Relaxed structures: GaAs0.3125Sb0.6875/AlAs on In0.25Al0.75As(001)

Each layer is strained to the substrate's lattice, and an alloy is one quasirandom cell.

A superlattice of the two layers (Al24As33Ga24Sb15), relaxed in r2SCAN:
96
Lattice="8.1614 0 0 0 8.1614 0 0 0 35.1137" pbc="T T T"
Ga 0.002 4.106 0.722
Ga 4.079 4.078 0.764
Ga 0.071 8.133 0.844
Ga 4.001 8.16 0.878
Sb 2.02 4.093 2.332
Sb 6.142 4.103 2.342
As 2.017 8.133 2.349
Sb 6.135 8.142 2.405
Ga 1.957 1.949 3.805
Ga 6.229 2.069 3.932
Ga 2.034 6.193 3.891
Ga 6.121 6.095 4.015
As 0.051 2.048 5.358
Sb 4.053 2.044 5.356
As 0.035 6.116 5.364
As 4.041 6.108 5.365
Ga 0.012 0.001 6.736
Ga 0.09 4.086 6.813
Ga 4.079 8.063 6.816
Ga 3.977 4.165 6.886
As 2.019 4.101 8.357
Sb 6.129 4.097 8.388
Sb 6.143 8.145 8.364
Sb 2.026 8.152 8.371
Ga 2.04 2.146 9.852
Ga 2.026 6.025 9.871
Ga 6.117 2.02 9.971
Ga 6.133 6.142 9.997
Sb 0.038 2.035 11.529
Sb 4.038 2.038 11.533
Sb 0.042 6.123 11.527
Sb 4.038 6.124 11.536
Ga 4.086 4.078 13.129
Ga 8.155 4.094 13.099
Ga 3.956 0.002 13.186
Ga 0.118 8.142 13.16
Sb 2.022 4.093 14.694
Sb 6.139 4.103 14.712
As 2.018 8.136 14.712
Sb 6.135 8.145 14.659
Ga 1.947 1.949 16.168
Ga 6.232 2.027 16.25
Ga 6.12 6.143 16.334
Ga 2.035 6.196 16.257
As 0.029 2.018 17.711
Sb 4.067 2.022 17.687
As 0.016 6.143 17.708
As 4.061 6.147 17.712
Al 0.02 4.089 19.093
Al 0.004 8.155 19.131
Al 4.063 4.178 19.175
Al 4.08 8.071 19.217
As 6.143 4.099 20.52
As 2.019 4.101 20.556
As 2.019 8.144 20.57
As 6.145 8.144 20.562
Al 2.038 2.044 21.94
Al 6.124 2.049 21.928
Al 2.019 6.12 21.975
Al 6.145 6.113 21.962
As 4.084 2.044 23.331
As 8.159 2.045 23.339
As 4.085 6.118 23.339
As 8.159 6.118 23.381
Al 4.083 0.002 24.736
Al 4.082 4.08 24.74
Al 8.16 0.009 24.751
Al 0 4.073 24.755
As 2.044 0.003 26.142
As 6.118 0.004 26.142
As 2.045 4.078 26.141
As 6.118 4.079 26.142
Al 2.043 2.043 27.542
Al 6.12 2.042 27.539
Al 2.042 6.119 27.538
Al 6.121 6.121 27.536
As 4.084 2.046 28.934
As 8.159 2.045 28.935
As 4.083 6.117 28.935
As 8.159 6.117 28.935
Al 0 0.001 30.324
Al 4.081 0.003 30.319
Al 4.088 4.078 30.339
Al 8.155 4.08 30.343
As 2.044 0.004 31.709
As 6.118 0.004 31.713
As 2.043 4.077 31.725
As 6.118 4.077 31.761
Al 2.04 2.033 33.118
Al 6.12 2.014 33.144
Al 2.052 6.128 33.101
Al 6.111 6.147 33.128
As 0.013 2.011 34.522
As 4.065 2.011 34.527
As 4.067 6.147 34.524
As 0.015 6.151 34.473
